Relaxed point defects in ZnScAlO4 (Cmcm)

Each is one defect in a periodic cell, named by the atoms that it adds and removes. Nearby atoms may have rearranged, and its site needn't be the most stable one. Unless it was free, the lattice is the bulk crystal's, which may come from another functional.

Zn in place of one O atom (Al12O47Sc12Zn13, charge -4), loosely relaxed in r2SCAN:
84
Lattice="8.5145 -4.3667 0 0 8.7333 6.2738 0 -8.7333 6.2738" pbc="T T T"
O 1.528 -0.127 1.389
O 4.326 -4.259 1.621
O 7.014 -4.328 1.585
Al 5.697 -3.113 1.628
Zn 2.948 -1.481 1.568
O 8.486 -6.503 2.977
O 5.628 -2.065 3.007
Zn 0.844 2.338 3.01
Sc 0.088 -0.066 3.13
Sc 2.859 -4.369 3.161
Sc 5.653 0.013 3.155
O 2.859 -2.326 3.271
O 5.63 -6.701 3.354
Zn 2.362 1.526 4.548
Al 8.496 -9.991 4.602
O 7.121 -8.843 4.697
Zn 2.761 -7.297 4.656
O 7.044 -4.573 4.717
O 1.356 -4.485 4.674
O 4.325 -4.484 4.683
Zn 0.046 -2.87 4.722
Zn 5.932 -2.872 4.725
Al 2.888 -1.315 4.689
O 4.205 -0.122 4.681
Zn 8.387 1.487 4.666
Al 5.644 -5.669 4.757
O 1.373 -0.425 4.81
O 7.087 -0.108 4.812
Al 5.651 3.038 4.754
O 4.329 4.235 4.752
Al 0.034 3.167 4.878
O 1.297 4.482 5.083
O 8.417 -11.134 5.859
O 2.955 -2.301 6.088
O 2.989 6.421 6.138
O 5.591 -6.628 6.201
O 5.629 2.075 6.202
Sc 5.599 -8.663 6.292
O 2.746 -6.483 6.347
Sc 2.878 -4.374 6.306
Sc 8.466 -4.394 6.289
O 8.493 -2.298 6.259
Sc 5.594 0.008 6.271
Sc 2.874 4.347 6.293
Sc 0.016 8.707 6.28
O 8.409 -6.444 6.433
O 5.746 -2.036 6.449
O 2.815 2.233 6.353
O 8.446 2.29 6.4
O 5.774 -10.796 6.502
Zn 8.052 -10.367 7.588
O 1.527 -3.895 7.7
O 4.184 -8.593 7.845
O 7.078 -8.554 7.778
Al 8.497 -7.46 7.841
O 4.316 -4.084 7.78
Zn 2.724 -1.591 7.839
O 1.456 0.073 7.84
Al 2.807 1.249 7.787
Al 0.004 5.657 7.81
Al 2.658 -7.386 7.902
O 7.042 -4.243 7.88
Al 5.718 -3.049 7.866
O 4.181 0.096 7.867
O 7.12 0.153 7.86
Zn 5.695 2.874 7.919
Zn 0.004 2.981 7.873
O 1.382 4.514 7.902
Zn 5.302 -5.883 7.99
O 3.556 -6.222 8.904
O 0.061 -2.057 9.241
O 2.828 2.274 9.206
O 5.739 -2.078 9.326
Sc 2.68 -4.43 9.42
Sc 8.469 -4.385 9.41
Sc 5.652 -0.021 9.414
O 0.035 2.064 9.499
O 2.876 -2.303 9.589
O 5.949 -6.728 9.672
O 1.46 -0.18 10.95
O 7.027 -4.532 10.991
Zn 5.693 -2.939 11.048
Al 2.838 -1.325 10.996
O 4.191 -0.133 10.979

Zn in place of one O atom (Al12O47Sc12Zn13, charge +3, atomic moments summing to 0.5 μB), loosely relaxed in r2SCAN:
84
Lattice="8.5145 -4.3667 0 0 8.7333 6.2738 0 -8.7333 6.2738" pbc="T T T"
O 4.231 -4.365 1.598
O 7.023 -4.267 1.615
Al 5.527 -3.224 1.633
Zn 7.368 -1.692 1.559
Zn 2.789 -1.543 1.56
O 4.251 0.024 1.606
O 1.475 0.096 1.609
O 0.045 -2.207 3.029
O 5.887 -2.104 2.971
O 2.618 2.284 2.964
Sc 8.503 -4.633 3.126
Sc 2.772 -4.428 3.166
Sc 5.643 0.1 3.193
O 5.728 -6.693 3.295
O 2.923 -2.336 3.273
O 1.447 -0.145 4.646
Al 5.684 -5.662 4.689
O 4.342 -4.469 4.684
O 7.078 -4.507 4.676
Zn 5.747 -2.918 4.742
Al 2.846 -1.295 4.67
O 4.186 -0.102 4.684
O 7.129 -0.1 4.689
Zn 2.777 1.451 4.731
Al 5.67 3.083 4.723
O 1.378 4.263 4.667
O 4.314 4.258 4.749
Zn 0.018 5.876 4.717
O 7.134 -8.896 4.769
Zn 2.811 -7.265 4.777
Al 0 -5.675 4.755
O 1.388 -4.533 4.788
Zn 0.001 -2.983 4.786
Al 8.509 -1.178 4.762
O 8.513 -2.31 6.047
O 5.616 -6.629 6.138
O 2.849 -2.248 6.12
O 5.693 2.047 6.116
O 2.871 6.401 6.125
Sc 5.627 -8.652 6.25
O 0.002 -6.63 6.265
Sc 2.974 -4.249 6.253
Sc 0.02 -0.023 6.276
Sc 5.63 -0.012 6.301
Sc 2.808 4.321 6.286
Sc 8.497 4.3 6.287
O 8.495 -6.431 6.44
O 5.683 -2.07 6.436
O 2.825 2.273 6.433
O 0.018 6.635 6.467
O 5.738 -10.832 6.558
O 2.79 -6.444 6.552
Zn 1.166 -5.989 7.781
Zn 5.762 -5.775 7.838
O 7.079 -4.204 7.845
O 1.48 -4.095 7.85
Zn 8.488 -1.526 7.84
Zn 2.819 -1.425 7.842
O 1.457 0.14 7.85
O 7.123 0.064 7.84
Al 8.495 1.202 7.843
Zn 5.642 2.803 7.843
O 1.349 4.422 7.841
O 7.088 -8.503 7.856
Al 2.949 -7.573 7.903
O 4.341 -4.222 7.866
Al 0.014 -3.06 7.869
Al 5.704 -3.046 7.88
O 4.207 0.13 7.866
Al 2.836 1.295 7.878
O 8.468 -6.419 9.286
O 5.668 -2.086 9.33
O 2.846 2.263 9.326
Sc 0.011 0.013 9.427
Sc 5.67 -0.029 9.427
O 5.55 -6.615 9.543
Sc 2.946 -4.24 9.453
O 2.828 -2.243 9.566
O 0.003 2.072 9.6
O 7.048 -4.49 11.019
Al 2.833 -1.278 11.011
O 1.455 -0.118 11.042
O 4.193 -0.107 11.023
Zn 5.7 -2.9 11.052

Zn in place of one O atom (Al12O47Sc12Zn13, charge +1, atomic moments summing to 0.6 μB), loosely relaxed in r2SCAN:
84
Lattice="8.5145 -4.3667 0 0 8.7333 6.2738 0 -8.7333 6.2738" pbc="T T T"
Al 5.63 -3.116 1.528
O 4.278 -4.258 1.585
O 7.018 -4.269 1.592
Zn 2.818 -1.493 1.589
O 1.479 0.086 1.594
Zn 7.713 -1.766 2.637
O 0.013 -2.093 3.018
O 5.748 -2.074 2.96
Sc 2.82 -4.388 3.145
Sc 0.004 -0.108 3.134
O 2.745 2.276 3.057
Sc 5.598 0.126 3.197
O 5.678 -6.669 3.284
O 2.884 -2.306 3.307
Al 8.495 -10.019 4.544
O 7.139 -8.854 4.695
Zn 8.512 -7.303 4.744
Al 5.667 -5.68 4.705
O 1.367 -4.501 4.713
O 4.33 -4.475 4.703
O 7.053 -4.525 4.702
Zn 5.737 -2.923 4.726
Al 2.83 -1.275 4.704
O 1.441 -0.129 4.689
O 4.173 -0.094 4.728
Zn 8.514 1.495 4.71
Al 5.638 3.081 4.721
O 4.28 4.249 4.725
O 1.358 4.262 4.737
Zn 2.774 -7.303 4.797
Al 8.488 -1.231 4.816
O 7.105 -0.051 4.775
Zn 2.78 1.478 4.793
O 8.512 -11.161 5.82
O 5.596 -6.679 6.13
O 2.835 -2.245 6.141
O 0.01 2.033 6.137
O 5.626 2.073 6.134
O 2.84 6.425 6.158
Sc 5.703 -8.757 6.307
Sc 8.508 -4.401 6.297
Sc 2.932 -4.252 6.257
Sc 5.63 0.013 6.323
Sc 8.478 4.332 6.271
Sc 2.82 4.37 6.289
O 5.674 -10.82 6.414
O 8.457 -6.466 6.444
O 5.677 -2.065 6.424
O 8.495 2.288 6.439
O 2.711 -6.417 6.546
O 2.804 2.309 6.495
Zn 0.818 -5.998 7.339
Zn 5.719 -5.8 7.814
O 7.039 -4.246 7.838
O 1.448 -4.145 7.791
Zn 8.483 -1.416 7.783
O 4.215 -8.633 7.881
O 7.083 -8.591 7.945
Al 2.871 -7.494 7.938
Al 8.493 -7.481 7.868
O 4.315 -4.227 7.85
Al 5.69 -3.057 7.858
Zn 2.802 -1.452 7.883
O 1.456 0.104 7.857
O 4.175 0.133 7.885
O 7.113 0.14 7.86
Al 2.8 1.298 7.912
Al 8.489 1.286 7.852
Zn 5.63 2.882 7.85
O 1.353 4.507 7.863
O 8.495 -6.441 9.264
O 5.669 -2.061 9.281
Sc 8.51 -4.369 9.426
Sc 2.848 -4.35 9.426
O 8.497 -2.303 9.424
Sc 5.631 0.004 9.444
O 2.823 2.28 9.355
O 5.595 -6.607 9.542
O 2.846 -2.307 9.585
O 7.024 -4.527 10.976
Zn 5.704 -2.925 10.976
Al 2.845 -1.31 11.009
O 1.461 -0.172 10.991
O 4.193 -0.118 11.035

Zn in place of one O atom (Al12O47Sc12Zn13, charge -1, atomic moments summing to 0.7 μB), loosely relaxed in r2SCAN:
84
Lattice="8.5145 -4.3667 0 0 8.7333 6.2738 0 -8.7333 6.2738" pbc="T T T"
Sc 0.031 -0.025 0.039
O 1.557 -0.02 1.499
O 4.308 -4.258 1.613
O 7.007 -4.344 1.591
Zn 2.89 -1.503 1.579
Al 5.681 -3.133 1.673
Zn 0.755 2.37 2.817
O 2.877 2.389 2.841
O 0.028 -2.092 3.006
O 5.746 -2.116 3.081
Sc 2.841 -4.369 3.165
Sc 8.508 -4.409 3.152
Sc 5.672 -0.011 3.164
O 5.667 -6.683 3.333
O 2.899 -2.323 3.289
Al 8.51 -10.004 4.517
Zn 2.776 -7.299 4.642
Zn 2.2 1.548 4.648
O 7.145 -8.845 4.682
Al 5.659 -5.648 4.726
O 1.365 -4.498 4.686
O 4.303 -4.487 4.722
O 7.03 -4.491 4.732
Zn 0.035 -2.9 4.732
Al 2.882 -1.321 4.715
O 4.237 -0.18 4.699
Zn 8.474 1.502 4.698
Al 5.635 3.038 4.736
O 4.336 4.269 4.743
Zn 5.66 -2.902 4.819
O 1.41 -0.337 4.801
O 7.13 -0.084 4.786
Al 0.03 3.163 4.847
O 1.395 4.404 4.849
O 8.418 -11.191 5.73
O 2.899 -2.342 6.118
O 2.987 6.428 6.133
O 5.641 -6.616 6.164
O 8.442 -2.325 6.179
O 5.638 2.066 6.171
Sc 5.646 -8.645 6.268
O 2.809 -6.479 6.345
Sc 2.826 -4.399 6.33
Sc 8.474 -4.422 6.319
Sc 5.607 0.015 6.273
Sc 2.873 4.359 6.304
O 2.786 2.274 6.36
O 0.014 6.66 6.423
O 8.491 -6.475 6.452
O 5.688 -2.048 6.518
O 5.841 -10.788 6.564
Zn 7.879 -10.395 7.409
O 4.231 -8.608 7.84
O 7.07 -8.515 7.791
Al 2.831 -7.477 7.771
Zn 2.793 -1.473 7.806
Zn 8.488 -1.376 7.786
O 1.463 0.098 7.84
Al 2.805 1.29 7.799
Al 0.006 5.675 7.844
Zn 5.674 -5.822 7.905
O 7.036 -4.27 7.891
O 4.334 -4.221 7.872
O 1.495 -4.099 7.88
Al 0.018 -3.124 7.872
Al 5.704 -3.066 7.925
O 4.183 0.131 7.858
O 7.132 0.167 7.857
Zn 5.658 2.858 7.885
O 1.38 4.519 7.858
O 2.847 2.298 9.221
O 8.509 -6.43 9.256
Sc 2.886 -4.267 9.444
O 5.728 -2.09 9.371
Sc 0.002 -0.003 9.444
Sc 5.659 -0.01 9.407
O 0.043 2.07 9.401
O 2.902 -2.238 9.546
O 5.655 -6.694 9.592
O 7.045 -4.583 10.988
Al 2.88 -1.3 10.997
O 1.487 -0.18 10.974
O 4.221 -0.11 10.99
Zn 5.823 -2.938 11.096

Zn in place of one O atom (Al12O47Sc12Zn13, charge -3, atomic moments summing to 0.7 μB), loosely relaxed in r2SCAN:
84
Lattice="8.5145 -4.3667 0 0 8.7333 6.2738 0 -8.7333 6.2738" pbc="T T T"
O 1.533 -0.132 1.376
O 4.318 -4.257 1.62
O 7.027 -4.299 1.589
Al 5.684 -3.111 1.633
Zn 2.942 -1.493 1.563
O 8.505 -6.469 2.981
O 5.687 -2.087 3.036
Zn 0.915 2.315 3.006
Sc 0.101 -0.042 3.12
Sc 2.847 -4.373 3.169
Sc 5.652 0.006 3.158
O 2.881 -2.325 3.276
O 5.649 -6.689 3.357
Al 8.489 -9.997 4.602
Zn 2.747 -7.312 4.628
Zn 2.421 1.486 4.57
O 7.124 -8.834 4.699
O 1.35 -4.488 4.678
O 4.313 -4.491 4.701
O 7.03 -4.516 4.711
Zn 0.038 -2.875 4.713
Al 2.871 -1.326 4.702
O 4.19 -0.127 4.697
Zn 8.399 1.487 4.669
O 4.331 4.24 4.748
Al 5.657 -5.663 4.763
Zn 5.754 -2.909 4.761
O 1.373 -0.404 4.818
O 7.098 -0.114 4.799
Al 5.657 3.041 4.759
Al 0.026 3.149 4.888
O 1.319 4.455 4.989
O 8.39 -11.135 5.865
O 2.911 -2.334 6.093
O 2.972 6.409 6.127
O 5.606 -6.618 6.209
O 5.635 2.084 6.211
Sc 5.607 -8.657 6.293
O 2.739 -6.506 6.318
Sc 2.845 -4.409 6.328
Sc 8.452 -4.398 6.289
O 8.475 -2.306 6.26
Sc 5.609 0.022 6.277
Sc 2.86 4.344 6.295
Sc 0.02 8.699 6.268
O 8.424 -6.452 6.426
O 2.816 2.245 6.355
O 8.448 2.284 6.398
O 5.761 -10.786 6.517
O 5.729 -2.025 6.455
Zn 8.06 -10.362 7.593
O 7.086 -8.567 7.797
Al 8.493 -7.457 7.837
O 4.302 -4.052 7.788
O 1.471 -4.007 7.756
Zn 2.757 -1.553 7.818
O 1.458 0.077 7.834
Al 2.807 1.258 7.786
Al 0.002 5.671 7.821
O 4.191 -8.604 7.853
Al 2.693 -7.417 7.865
O 7.025 -4.251 7.881
Al 5.719 -3.034 7.876
Zn 8.509 -1.382 7.874
O 4.183 0.104 7.863
O 7.125 0.16 7.868
Zn 5.696 2.887 7.924
O 1.379 4.522 7.887
Zn 5.319 -5.859 7.994
O 3.53 -6.191 8.844
O 0.05 -2.063 9.24
O 2.838 2.284 9.199
O 5.75 -2.07 9.338
Sc 2.773 -4.376 9.424
Sc 8.472 -4.389 9.401
Sc 5.65 -0.013 9.421
O 0.045 2.06 9.497
O 2.887 -2.281 9.563
O 5.91 -6.734 9.676
O 1.458 -0.188 10.94
O 7.031 -4.535 10.985
Al 2.843 -1.324 10.99
O 4.194 -0.131 10.984
Zn 5.724 -2.931 11.061

Sc in place of one O atom (Al12O47Sc13Zn12, charge +1), loosely relaxed in r2SCAN:
84
Lattice="8.5145 -4.3667 0 0 8.7333 6.2738 0 -8.7333 6.2738" pbc="T T T"
O 6.993 -4.323 1.497
O 4.289 -4.212 1.579
Al 5.713 -3.068 1.574
Zn 2.88 -1.452 1.595
O 1.492 0.069 1.572
O 0.044 -2.051 2.975
Sc 2.733 -4.423 3.092
O 5.632 -2.125 3.086
Sc 5.707 0.032 3.052
Sc 0.022 0.067 3.086
O 2.638 2.186 3.236
O 5.68 -6.628 3.266
O 2.881 -2.283 3.358
Sc 7.266 -2.162 4.525
Al 8.47 -10.061 4.708
O 7.102 -8.878 4.672
Zn 8.438 -7.303 4.656
Zn 2.829 -7.228 4.676
Al 5.678 -5.569 4.657
O 4.172 -4.6 4.683
O 1.325 -4.521 4.682
O 7.022 -4.366 4.66
Zn 4.632 -2.714 4.729
Al 2.69 -1.168 4.712
O 4.242 -0.249 4.693
O 7.007 -0.091 4.66
Zn 3.889 1.65 4.686
Al 5.822 3.213 4.687
O 1.518 4.118 4.712
Zn 0.054 5.544 4.682
O 1.427 -0.001 4.775
Al 1.333 2.198 4.77
O 5.533 2.109 6.033
O 0.005 -6.67 6.128
O 5.707 -6.6 6.066
O 2.941 -2.296 6.052
O 2.823 6.483 6.125
Sc 5.654 -8.677 6.242
O 0.074 2.025 6.171
O 2.686 2.211 6.162
Sc 0.027 -8.708 6.26
Sc 8.464 -4.471 6.288
Sc 2.702 -4.447 6.294
O 5.79 -2.131 6.279
Sc 5.735 -0.005 6.278
O 8.459 2.264 6.312
Sc 2.883 4.473 6.259
O 5.639 -10.763 6.443
O 0.067 -2.134 6.395
O 2.837 -6.461 6.482
Al 2.78 1.283 7.709
O 7.054 -8.496 7.795
Zn 5.636 -5.827 7.802
O 7.022 -4.282 7.846
O 4.289 -4.226 7.798
Al 5.69 -3.08 7.783
Zn 2.863 -1.469 7.809
Zn 8.472 -1.434 7.843
O 1.471 0.066 7.796
O 4.19 0.163 7.753
O 7.134 0.17 7.822
Al 8.513 1.346 7.793
Zn 5.646 2.914 7.817
O 1.364 4.524 7.788
O 4.181 -8.547 7.878
Al 8.508 -7.472 7.857
Al 2.767 -7.429 7.931
O 1.38 -4.237 7.882
Zn 8.412 -10.409 8.093
O 2.805 2.277 9.146
O 5.652 -2.033 9.18
O 8.463 -6.485 9.306
Sc 2.857 -4.288 9.405
Sc 0.045 -0.018 9.396
Sc 5.64 0.046 9.388
O 2.827 -2.268 9.549
O 8.499 -2.303 9.534
O 5.51 -6.599 9.597
O 7.115 -4.376 10.948
O 4.187 -0.084 10.948
O 4.377 -4.431 10.968
Zn 5.712 -2.787 10.95
Al 2.825 -1.254 10.969
O 1.484 -0.082 10.957

Sc in place of one O atom (Al12O47Sc13Zn12, charge +3), relaxed in r2SCAN:
84
Lattice="8.5145 -4.3667 0 0 8.7333 6.2738 0 -8.7333 6.2738" pbc="T T T"
Sc 8.472 -4.349 0.017
O 4.321 -4.297 1.566
O 7.032 -4.333 1.568
Al 5.712 -3.137 1.566
Zn 2.837 -1.609 1.566
O 1.393 -0.054 1.568
O 4.131 0.045 1.565
O 2.973 2.198 2.935
O 0.005 -2.08 3.032
O 5.698 -2.149 3.004
Sc 2.867 -4.43 3.118
Sc 8.471 -4.348 3.12
Sc 5.658 -0.142 3.112
O 0.104 2.104 3.176
O 2.879 -2.367 3.342
O 5.69 -6.672 3.373
O 7.157 -0.133 4.644
Al 5.744 3.042 4.589
Al 0.013 3.06 4.624
O 4.33 4.161 4.643
Zn 2.897 -7.348 4.681
O 1.389 -4.502 4.72
O 7.056 -4.474 4.747
Zn 0 -2.922 4.741
Zn 5.647 -2.944 4.731
Al 2.84 -1.337 4.744
O 1.485 -0.154 4.714
O 4.234 -0.193 4.747
Zn 2.898 1.386 4.724
O 1.388 4.232 4.685
Zn 0 5.811 4.668
O 7.157 -8.865 4.763
Al 0.013 -5.673 4.783
Al 5.742 -5.691 4.818
O 4.33 -4.571 4.764
O 5.69 2.062 6.036
O 8.455 -2.235 6.119
O 2.878 6.366 6.065
O 0.105 -6.628 6.233
Sc 2.836 -4.469 6.186
Sc 5.801 0.047 6.239
Sc 0.038 0.128 6.212
Sc 5.656 -8.874 6.294
O 2.779 -2.301 6.269
Sc 2.866 4.303 6.289
O 5.697 -10.882 6.402
O 5.827 -6.605 6.372
O 2.795 2.224 6.427
O 0.006 6.654 6.376
O 2.974 -6.537 6.47
O 8.424 -6.403 6.491
O 5.624 -2.16 6.509
O 6.991 -8.491 7.839
Al 2.66 -7.619 7.84
Al 7.128 -6.627 7.841
Zn 4.602 -6.117 7.841
Zn 0.35 -5.291 7.841
O 7.134 -4.489 7.842
O 4.242 -4.201 7.841
Al 5.835 -3.322 7.84
Sc 1.389 -2.184 7.842
Zn 3.998 -1.707 7.842
O 1.472 0.005 7.843
O 4.341 0.196 7.84
O 7.191 0.155 7.841
Al 2.849 1.192 7.84
Zn 5.669 2.835 7.841
Zn 0.064 2.974 7.841
O 1.414 4.515 7.841
Al 0.047 5.707 7.841
O 8.422 -6.402 9.193
O 5.622 -2.159 9.172
O 5.828 -6.606 9.311
O 2.794 2.225 9.253
O 2.781 -2.302 9.413
Sc 5.802 0.047 9.442
Sc 2.836 -4.469 9.496
Sc 0.038 0.128 9.472
O 8.454 -2.236 9.563
O 7.056 -4.472 10.936
Zn 5.644 -2.945 10.948
Al 2.84 -1.338 10.937
O 4.235 -0.193 10.932
O 1.485 -0.155 10.969

Sc in place of one O atom (Al12O47Sc13Zn12, charge +5), loosely relaxed in r2SCAN:
84
Lattice="8.5145 -4.3667 0 0 8.7333 6.2738 0 -8.7333 6.2738" pbc="T T T"
O 7.149 -4.241 1.59
Al 5.831 -3.048 1.586
Zn 2.881 -1.397 1.642
O 1.442 0.077 1.619
O 4.404 -4.161 1.677
O 0.184 -2.328 2.976
O 2.566 2.314 2.974
Sc 2.73 -4.502 3.062
O 5.94 -2.084 3.079
Sc 0.009 -0.397 3.059
Sc 5.653 0.129 3.08
O 5.857 -6.588 3.246
O 2.977 -2.301 3.345
Zn 4.615 -2.741 4.486
Zn 2.949 1.496 4.623
Al 5.748 3.131 4.619
O 7.105 -8.988 4.656
Zn 8.407 -7.434 4.734
Zn 2.831 -7.257 4.696
Al 0.011 -5.745 4.671
Al 5.718 -5.572 4.667
O 1.344 -4.553 4.671
O 4.209 -4.606 4.659
O 7.119 -4.361 4.651
Al 2.688 -1.2 4.713
O 1.365 -0.053 4.653
O 4.138 -0.106 4.662
O 7.019 -0.118 4.696
Zn 0.05 5.614 4.698
Sc 7.167 -2.138 4.782
O 1.599 4.282 4.906
O 5.734 -6.662 6.039
O 8.464 -11.114 6.096
O 2.905 -2.302 6.052
O 5.692 -2.151 6.148
O 5.551 2.18 6.074
Sc 5.615 -8.744 6.221
Sc 5.576 0.18 6.231
Sc 3.391 4.823 6.199
O 2.816 6.651 6.152
Sc 2.763 -4.434 6.253
O 8.483 -2.267 6.32
Sc 0.01 -0.152 6.303
Al 1.266 3.223 6.254
O 5.593 -10.89 6.372
O 2.773 -6.458 6.415
O 0.03 -2.14 6.391
O 8.46 2.231 6.368
O 2.747 2.307 6.396
Zn 0.051 -5.641 7.542
O 1.417 4.386 7.603
Zn 5.618 -5.834 7.744
Al 5.576 -3.144 7.666
Al 0.021 5.545 7.736
O 4.191 -8.562 7.84
O 7.128 -8.641 7.812
Al 2.767 -7.44 7.841
O 4.233 -4.27 7.768
O 7.014 -4.239 7.759
Zn 2.849 -1.507 7.807
O 1.481 0.05 7.785
O 4.198 0.124 7.79
O 7.085 0.138 7.755
Al 2.813 1.239 7.831
Zn 5.704 2.952 7.81
Al 8.474 -7.428 7.871
O 1.336 -4.228 7.856
Zn 7.695 -1.675 8.124
O 5.811 -2.031 9.014
O 2.908 2.256 9.224
O 8.474 -6.502 9.322
Sc 2.819 -4.356 9.414
Sc 0.034 -0.081 9.398
Sc 5.62 0.115 9.385
O 5.579 -6.612 9.487
O 2.88 -2.298 9.533
O 0.095 1.972 9.562
O 4.434 -4.38 10.83
Zn 5.896 -2.825 10.822
O 7.109 -4.471 10.94
Al 2.835 -1.231 10.906
O 1.477 -0.095 10.925
O 4.223 -0.094 10.908
Sc 0.057 -0.088 12.5

Sc in place of one O atom (Al12O47Sc13Zn12, charge -1), loosely relaxed in r2SCAN:
84
Lattice="8.5145 -4.3667 0 0 8.7333 6.2738 0 -8.7333 6.2738" pbc="T T T"
Al 5.59 -3.07 1.261
O 4.276 -4.248 1.499
Zn 3.023 -1.456 1.523
O 1.564 0.062 1.483
O 6.966 -4.19 1.615
O 5.562 -1.859 2.481
O 0.062 -2.006 2.974
O 2.763 2.284 2.965
Sc 2.807 -4.366 3.129
Sc 0.341 0.012 3.135
Sc 5.743 0.054 3.072
O 2.841 -2.292 3.228
O 5.62 -6.68 3.265
Sc 6.777 -2.92 3.687
Zn 2.851 -7.259 4.631
O 7.113 -4.695 4.615
Al 2.958 -1.306 4.649
O 7.141 -8.798 4.681
Zn 8.446 -7.211 4.696
Al 5.627 -5.682 4.687
O 4.128 -4.723 4.724
O 1.322 -4.47 4.702
O 7.187 -0.299 4.666
O 1.621 -0.17 4.749
O 4.285 -0.083 4.674
Zn 2.967 1.457 4.672
Al 5.695 3.047 4.705
O 1.397 4.217 4.7
O 4.309 4.188 4.687
Zn 0.021 5.744 4.694
Al 8.465 -10.01 4.774
Al 0.158 2.905 4.801
Zn 4.928 -2.749 5.316
O 5.681 -6.653 6.116
O 3.017 -2.341 6.08
O 5.712 2.083 6.138
O 2.863 6.424 6.096
O 8.477 -11.016 6.181
O 5.626 -10.768 6.18
Sc 0.022 0.108 6.19
Sc 0.025 -8.69 6.26
Sc 5.701 -8.707 6.251
Sc 2.72 -4.465 6.276
Sc 5.765 0.025 6.261
Sc 2.81 4.357 6.261
O 2.777 -6.468 6.376
O 0.103 -2.016 6.41
O 0.096 2.163 6.397
O 2.874 2.304 6.36
O 0.004 6.677 6.369
O 5.742 -1.856 6.844
O 4.23 -8.526 7.797
O 7.131 -8.48 7.766
Al 2.844 -7.426 7.799
Zn 5.728 -5.816 7.811
O 1.396 -4.203 7.849
O 4.327 -4.237 7.845
Al 0.029 -3.049 7.812
Zn 2.914 -1.431 7.807
O 1.496 0.096 7.819
O 4.199 0.185 7.815
Al 2.811 1.312 7.785
O 1.381 4.544 7.837
Al 0.043 5.734 7.826
O 7.064 -4.251 7.863
O 7.172 0.243 7.889
Zn 5.696 2.919 7.859
Al 5.717 -3.091 8.009
Zn 8.461 -1.353 8.042
Zn 8.506 -10.339 8.109
O 2.741 2.317 9.194
O -0.001 -2.097 9.28
Sc 2.84 -4.348 9.391
O 5.665 -2.051 9.379
Sc 0.056 -0.031 9.376
Sc 5.651 0.002 9.376
O 5.657 -6.636 9.536
O 2.851 -2.286 9.53
O 8.468 -2.334 9.664
Zn 5.728 -3.046 10.918
O 4.183 -0.074 10.946
O 7.074 -4.543 10.977
Al 2.86 -1.285 10.962
O 1.471 -0.135 10.969

Sc in place of one O atom (Al12O47Sc13Zn12, charge -3), loosely relaxed in r2SCAN:
84
Lattice="8.5145 -4.3667 0 0 8.7333 6.2738 0 -8.7333 6.2738" pbc="T T T"
Zn 2.572 -1.444 1.447
O 4.305 -4.29 1.546
O 7.006 -4.213 1.531
O 4.055 0.015 1.524
O 1.406 0.237 1.532
Al 5.64 -3.083 1.571
O 8.5 -6.322 2.814
O 3.047 2.228 3.011
Sc 2.822 -4.423 3.114
Sc 8.442 -4.284 3.105
O 2.715 -2.297 3.142
O 5.568 -2.184 3.053
Sc 5.452 -0.186 3.073
O 5.782 -6.688 3.18
O 0.008 2.054 3.253
O 4.34 -4.695 4.543
Zn 0.414 -2.438 4.541
O 7.16 -0.08 4.472
Zn 2.886 -7.223 4.619
Al 5.778 -5.729 4.612
Al 2.852 -1.327 4.617
O 1.508 -0.117 4.645
Al 5.782 3.073 4.602
O 4.338 4.155 4.632
Al 8.504 -10.067 4.66
O 1.403 -4.588 4.747
O 7.053 -4.498 4.71
Al 8.456 -1.313 4.663
O 4.181 -0.101 4.692
Zn 2.747 1.455 4.708
O 7.139 -8.924 4.808
Zn 5.317 -2.913 4.836
O 1.443 4.057 4.789
Zn 0.787 5.841 5.116
O 3.44 -2.521 5.686
O 5.764 -6.727 6.025
O 0.071 1.976 6.04
O 5.732 2.098 6.029
O 2.681 6.406 6.002
O 8.464 -10.975 6.138
Sc 8.481 -12.985 6.226
Sc 2.987 -4.435 6.246
Sc 5.704 0.04 6.218
Sc 2.965 4.218 6.232
Sc 5.57 -8.769 6.26
O 3.074 -6.521 6.341
Sc 8.488 -4.569 6.299
O 5.495 -10.842 6.42
O 5.883 -1.969 6.424
O 2.889 2.211 6.438
O 8.487 2.394 6.527
Sc 0.021 -3.653 6.62
O 7.96 -6.239 7.539
Zn 5.879 -5.731 7.68
Zn 0.014 2.828 7.728
Al 2.829 -7.401 7.806
O 4.412 -4.259 7.804
Al 5.651 -2.953 7.838
Zn 1.913 -2.183 7.847
O 1.517 -0.009 7.827
O 7.203 0.09 7.799
O 4.395 0.207 7.798
Al 2.9 1.125 7.813
Zn 5.732 2.884 7.759
O 1.387 4.477 7.781
Al 0.006 5.632 7.825
O 6.834 -8.624 7.897
O 7.075 -3.993 7.864
Zn 0.686 -5.635 8.038
Al 7.741 -7.392 9.017
O 2.843 2.25 9.155
Sc 2.75 -4.365 9.289
O 5.675 -2.026 9.295
O 5.999 -6.698 9.449
Sc -0.001 0.016 9.353
Sc 5.733 -0.001 9.379
O 0.051 2.095 9.492
O 2.896 -2.326 9.599
O 0.099 -1.882 9.998
O 7.006 -4.356 10.947
Al 2.849 -1.217 10.897
O 4.226 -0.11 10.902
Zn 5.579 -2.911 10.964
O 1.534 0.008 10.996
